Relaxed surfaces of CuGaZnSO6 (Cc)

Miller indices refer to the conventional cell with roughly a = 8.2 Å, b = 17.3 Å, c = 6.2 Å, beta = 115.5°. A slab's termination, or an adsorbate's site, needn't be the most stable one. Unless it was free, the lattice is the bulk crystal's, which may come from another functional.

A (110) slab (4 Cu, 4 Ga, 24 O, 4 S and 4 Zn atoms), relaxed in r2SCAN with the first 14 atoms held:
40
Lattice="6.2022 0 0 1.8664 9.3204 0 0 0 27.8154" pbc="T T F"
O 3.541 7.853 11.472
O 2.871 3.252 11.881
O 4.532 5.021 11.958
Ga 1.99 7.273 12.127
S 3.338 4.465 12.608
O 2.195 5.437 12.571
O 1.636 8.036 13.83
O 3.6 4.073 13.985
O 3.297 6.874 15.165
S 2.103 7.728 15.21
Zn 3.764 5.002 15.753
O 7.162 7.032 15.889
O 2.366 8.998 15.874
O 5.47 4.6 16.421
O 4.676 4.718 7.132
S 4.693 4.865 8.542
O 4.631 6.269 9.011
O 3.461 4.183 9.169
O 5.914 4.268 9.2
Zn 6.339 2.458 9.542
O 1.797 1.695 9.67
O 4.77 1.63 10.113
Ga 3.276 2.612 10.106
Cu 1.707 0.106 10.575
Cu 6.613 9.223 10.673
Zn 4.974 6.725 10.87
O 6.656 7.495 11.259
O 2.303 4.56 16.871
Ga 6.959 5.449 16.914
Cu 5.387 3.008 17.294
Cu 2.201 2.876 17.5
Zn 0.597 0.204 17.771
O 2.166 1.172 18.177
O 5.345 1.403 18.165
Ga 3.803 0.611 18.379
O 6.699 5.987 18.715
O 1.993 7.874 18.701
O 5.758 8.166 18.791
S 6.958 7.333 19.315
O 6.96 7.303 20.731

A (100) slab (6 Cu, 6 Ga, 36 O, 6 S and 6 Zn atoms), relaxed in r2SCAN with the first 20 atoms held:
60
Lattice="6.2022 0 0 0 17.1275 0 0 0 23.7545" pbc="T T F"
O 1.636 6.095 10.749
O 4.737 11.033 10.749
Zn 3.764 2.548 11.318
Zn 0.663 14.58 11.318
O 3.297 4.501 11.517
O 0.196 12.627 11.517
O 5.47 1.915 11.773
O 2.369 15.212 11.773
S 2.103 5.267 11.895
S 5.205 11.86 11.895
Cu 5.404 0.099 11.978
Cu 2.303 17.029 11.978
O 2.307 1.706 12.189
O 0.96 4.36 12.245
O 4.061 12.768 12.245
O 5.408 15.421 12.189
Ga 0.755 2.498 12.562
Ga 3.856 14.63 12.562
O 2.366 6.172 13.006
O 5.467 10.956 13.006
O 3.581 2.869 7.044
O 0.48 14.259 7.044
O 0.632 6.643 8.082
O 3.733 10.485 8.082
Zn 5.189 5.868 8.329
Cu 0.545 8.456 8.294
Cu 3.646 8.672 8.294
Zn 2.087 11.259 8.329
S 3.535 3.286 8.399
S 0.434 13.841 8.399
O 3.62 6.875 8.52
O 0.519 10.253 8.52
O 2.287 4.172 8.636
O 5.388 12.956 8.636
O 4.738 4.109 8.813
O 1.636 13.018 8.813
Ga 2.11 5.978 8.859
Ga 5.211 11.15 8.859
O 3.43 2.205 9.393
O 0.329 14.922 9.393
O 0.453 2.285 14.449
O 3.554 14.843 14.449
Zn 2.234 5.924 14.949
Zn 5.335 11.204 14.949
O 1.8 4.081 15.318
O 5.545 4.22 15.27
O 2.444 12.907 15.27
O 4.901 13.047 15.318
S 0.569 3.279 15.54
S 3.671 13.848 15.54
Ga 5.414 5.972 15.641
Ga 2.313 11.156 15.641
O 0.723 6.861 15.702
Cu 3.795 8.457 15.738
Cu 0.694 8.67 15.738
O 3.824 10.266 15.702
O 3.8 6.635 15.772
O 0.699 10.493 15.772
O 0.467 2.722 16.837
O 3.568 14.406 16.837
